Relaxed crystal structures

Sr5Ga2As6 (Pbam), relaxed in r2SCAN:
{"group": "Pbam", "cell": {"a": 12.038, "b": 13.798, "c": 4.277}, "sites": [["Sr", "2a", 0, 0, 0], ["Sr", "4g", 0.0867, 0.2547, 0], ["Sr", "4g", 0.1732, 0.5161, 0], ["Ga", "4h", 0.177, 0.7101, 0.5], ["As", "4g", 0.1616, 0.8112, 0], ["As", "4h", 0.0111, 0.4098, 0.5], ["As", "4h", 0.1589, 0.1004, 0.5]]}

Ca5Ge2As6 (Pbam), relaxed in r2SCAN:
{"group": "Pbam", "cell": {"a": 11.806, "b": 13.289, "c": 4.027}, "sites": [["Ca", "2a", 0, 0, 0], ["Ca", "4g", 0.1237, 0.2408, 0], ["Ca", "4g", 0.1305, 0.5662, 0], ["Ge", "4h", 0.2142, 0.895, 0.5], ["As", "4g", 0.131, 0.8047, 0], ["As", "4h", 0.0795, 0.3955, 0.5], ["As", "4h", 0.1707, 0.0759, 0.5]]}
